Relaxed structures: Fm-3m Ar(111) on P-3m1 MgAl2C2(0001)

7 cells of Ar(111) on 9 of MgAl2C2(0001), with [3-1-2] along [11-20]; the film is strained by +4.3% and +4.3% in the plane and −3.5% along its normal. The learned potential PET-MAD placed the film on the substrate, for up to three pairs of terminations. DFT then relaxed up to 6 Å on each side of the interface, with the rest of the substrate held and the rest of the film rigid, and the same atoms of each slab alone.

The interface (Al72Ar49C72Mg36), relaxed in r2SCAN+rVV10:
229
Lattice="10.0986 0 0 -5.0493 8.7457 0 0 0 56" pbc="T T F"
Al 1.682 0.975 6.634
Al 5.049 0.975 6.634
Al 8.415 0.975 6.634
Al -0.001 3.891 6.634
Al 3.365 3.891 6.634
Al 6.732 3.891 6.634
Al -1.684 6.806 6.634
Al 1.682 6.806 6.634
Al 5.049 6.806 6.634
C 0 1.946 7.065
C 3.366 1.946 7.065
C 6.732 1.946 7.065
C -1.683 4.861 7.065
C 1.683 4.861 7.065
C 5.049 4.861 7.065
C -3.367 7.776 7.065
C 0 7.776 7.065
C 3.366 7.776 7.065
Mg 0.001 0.004 8.651
Mg 3.367 0.004 8.651
Mg 6.733 0.004 8.651
Mg -1.682 2.919 8.651
Mg 1.684 2.919 8.651
Mg 5.05 2.919 8.651
Mg -3.365 5.834 8.651
Mg 0.001 5.834 8.651
Mg 3.367 5.834 8.651
C 1.684 0.973 10.207
C 5.05 0.973 10.207
C 8.416 0.973 10.207
C 0.001 3.888 10.207
C 3.367 3.888 10.207
C 6.733 3.888 10.207
C -1.682 6.803 10.207
C 1.684 6.803 10.207
C 5.05 6.803 10.207
Al -0.001 1.945 10.668
Al 3.366 1.945 10.668
Al 6.732 1.945 10.668
Al -1.684 4.86 10.668
Al 1.682 4.86 10.668
Al 5.049 4.86 10.668
Al -3.367 7.775 10.668
Al -0.001 7.775 10.668
Al 3.366 7.775 10.668
Al 1.683 0.972 12.4
Al 5.049 0.972 12.4
Al 8.415 0.972 12.4
Al 0 3.887 12.4
Al 3.366 3.887 12.4
Al 6.732 3.887 12.4
Al -1.683 6.802 12.4
Al 1.683 6.802 12.4
Al 5.049 6.802 12.4
C 0 1.944 12.864
C 3.366 1.944 12.864
C 6.732 1.944 12.864
C -1.683 4.859 12.864
C 1.683 4.859 12.864
C 5.049 4.859 12.864
C -3.366 7.774 12.864
C 0 7.774 12.864
C 3.366 7.774 12.864
Mg 0 0 14.418
Mg 3.366 0 14.418
Mg 6.732 0 14.418
Mg -1.683 2.915 14.418
Mg 1.683 2.915 14.418
Mg 5.049 2.915 14.418
Mg -3.366 5.83 14.418
Mg 0 5.83 14.418
Mg 3.366 5.83 14.418
C 1.683 0.972 15.971
C 5.049 0.972 15.971
C 8.415 0.972 15.971
C 0 3.887 15.971
C 3.366 3.887 15.971
C 6.732 3.887 15.971
C -1.683 6.802 15.971
C 1.683 6.802 15.971
C 5.049 6.802 15.971
Al 0 1.944 16.436
Al 3.366 1.944 16.436
Al 6.732 1.944 16.436
Al -1.683 4.859 16.436
Al 1.683 4.859 16.436
Al 5.049 4.859 16.436
Al -3.366 7.774 16.436
Al 0 7.774 16.436
Al 3.366 7.774 16.436
Al 1.683 0.972 18.16
Al 5.049 0.972 18.16
Al 8.415 0.972 18.16
Al 0 3.887 18.16
Al 3.366 3.887 18.16
Al 6.732 3.887 18.16
Al -1.683 6.802 18.16
Al 1.683 6.802 18.16
Al 5.049 6.802 18.16
C 0 1.944 18.624
C 3.366 1.944 18.624
C 6.732 1.944 18.624
C -1.683 4.859 18.624
C 1.683 4.859 18.624
C 5.049 4.859 18.624
C -3.366 7.774 18.624
C 0 7.774 18.624
C 3.366 7.774 18.624
Mg 0 0 20.178
Mg 3.366 0 20.178
Mg 6.732 0 20.178
Mg -1.683 2.915 20.178
Mg 1.683 2.915 20.178
Mg 5.049 2.915 20.178
Mg -3.366 5.83 20.178
Mg 0 5.83 20.178
Mg 3.366 5.83 20.178
C 1.683 0.972 21.731
C 5.049 0.972 21.731
C 8.415 0.972 21.731
C 0 3.887 21.731
C 3.366 3.887 21.731
C 6.732 3.887 21.731
C -1.683 6.802 21.731
C 1.683 6.802 21.731
C 5.049 6.802 21.731
Al 0 1.944 22.196
Al 3.366 1.944 22.196
Al 6.732 1.944 22.196
Al -1.683 4.859 22.196
Al 1.683 4.859 22.196
Al 5.049 4.859 22.196
Al -3.366 7.774 22.196
Al 0 7.774 22.196
Al 3.366 7.774 22.196
Al 1.683 0.972 23.929
Al 5.049 0.972 23.929
Al 8.416 0.972 23.929
Al 0 3.887 23.929
Al 3.366 3.887 23.929
Al 6.732 3.887 23.929
Al -1.683 6.802 23.929
Al 1.683 6.802 23.929
Al 5.049 6.802 23.929
C 0 1.944 24.389
C 3.366 1.944 24.39
C 6.732 1.943 24.389
C -1.684 4.859 24.39
C 1.682 4.859 24.389
C 5.049 4.858 24.39
C -3.367 7.774 24.39
C 0 7.774 24.39
C 3.366 7.774 24.389
Mg 3.366 -0.001 25.954
Mg -1.683 2.915 25.954
Mg 1.683 2.915 25.955
Mg 5.049 2.914 25.956
Mg 0.001 5.829 25.954
Mg 3.367 5.83 25.956
Mg 6.732 5.829 25.955
Mg -5.049 8.744 25.954
Mg 1.683 8.745 25.954
C 1.685 0.969 27.535
C 5.051 0.97 27.537
C 8.417 0.97 27.535
C 0.001 3.884 27.536
C 3.367 3.884 27.545
C 6.734 3.886 27.536
C -1.682 6.8 27.539
C 1.684 6.8 27.536
C 5.05 6.8 27.536
Al 0.001 1.941 27.955
Al 3.368 1.94 27.958
Al 6.734 1.942 27.955
Al -1.683 4.856 27.956
Al 1.683 4.856 27.958
Al 5.05 4.857 27.959
Al -3.365 7.773 27.956
Al 0.001 7.772 27.957
Al 3.367 7.772 27.956
Ar 1.84 2.188 31.501
Ar 5.441 3.248 31.45
Ar -1.057 4.59 31.494
Ar 2.711 5.866 31.479
Ar -3.864 7.082 31.484
Ar -0.326 8.304 31.5
Ar 8.368 0.827 31.599
Ar 2.578 0.004 34.399
Ar 6.166 1.207 34.445
Ar -0.271 2.509 34.437
Ar 3.328 3.736 34.404
Ar 6.896 4.935 34.384
Ar 0.436 6.244 34.387
Ar 4.038 7.441 34.432
Ar 7.751 0.103 37.506
Ar 1.259 1.353 37.506
Ar 4.866 2.602 37.506
Ar -1.626 3.852 37.506
Ar 1.981 5.101 37.506
Ar 5.587 6.35 37.506
Ar -0.905 7.6 37.506
Ar 5.587 0.52 40.39
Ar -0.905 1.769 40.39
Ar 2.702 3.018 40.39
Ar 6.309 4.268 40.39
Ar -0.183 5.517 40.39
Ar 3.423 6.767 40.39
Ar -3.069 8.016 40.39
Ar 3.423 0.936 43.274
Ar 7.03 2.186 43.274
Ar 0.538 3.435 43.274
Ar 4.145 4.684 43.274
Ar -2.347 5.934 43.274
Ar 1.259 7.183 43.274
Ar 4.866 8.432 43.274
Ar 7.763 0.062 46.318
Ar 1.271 1.311 46.318
Ar 4.878 2.56 46.318
Ar -1.614 3.81 46.318
Ar 1.993 5.059 46.318
Ar 5.599 6.309 46.318
Ar -0.892 7.558 46.318
Ar 5.598 0.483 49.314
Ar -0.894 1.733 49.314
Ar 2.712 2.982 49.314
Ar 6.319 4.231 49.314
Ar -0.173 5.481 49.314
Ar 3.434 6.73 49.314
Ar -3.058 7.979 49.314

The strained slab of Fm-3m Ar(111) alone (Ar49), relaxed in r2SCAN+rVV10:
49
Lattice="10.0986 0 0 -5.0493 8.7457 0 0 0 32" pbc="T T F"
Ar 8.232 0.653 7.02
Ar 1.764 1.9 7.023
Ar 5.339 3.145 7.026
Ar -1.148 4.393 7.016
Ar 2.453 5.636 7.04
Ar 6.08 6.878 7.03
Ar -0.416 8.147 7.02
Ar 6.066 1.046 10.008
Ar -0.418 2.311 10.015
Ar 3.184 3.548 10.03
Ar 6.78 4.804 10.017
Ar 0.289 6.048 10.005
Ar 3.915 7.293 10.012
Ar -2.577 8.535 10.02
Ar 7.737 0.065 13.175
Ar 1.245 1.315 13.175
Ar 4.852 2.564 13.175
Ar -1.64 3.813 13.175
Ar 1.966 5.063 13.175
Ar 5.573 6.312 13.175
Ar -0.919 7.561 13.175
Ar 5.573 0.482 16.059
Ar -0.919 1.731 16.059
Ar 2.688 2.98 16.059
Ar 6.294 4.23 16.059
Ar -0.198 5.479 16.059
Ar 3.409 6.729 16.059
Ar -3.083 7.978 16.059
Ar 3.409 0.898 18.944
Ar 7.016 2.147 18.944
Ar 0.524 3.397 18.944
Ar 4.13 4.646 18.944
Ar -2.362 5.896 18.944
Ar 1.245 7.145 18.944
Ar 4.852 8.394 18.944
Ar 7.749 0.024 21.988
Ar 1.257 1.273 21.988
Ar 4.864 2.522 21.988
Ar -1.628 3.772 21.988
Ar 1.978 5.021 21.988
Ar 5.585 6.27 21.988
Ar -0.907 7.52 21.988
Ar 5.583 0.445 24.984
Ar -0.909 1.694 24.984
Ar 2.698 2.944 24.984
Ar 6.305 4.193 24.984
Ar -0.187 5.442 24.984
Ar 3.419 6.692 24.984
Ar -3.073 7.941 24.984
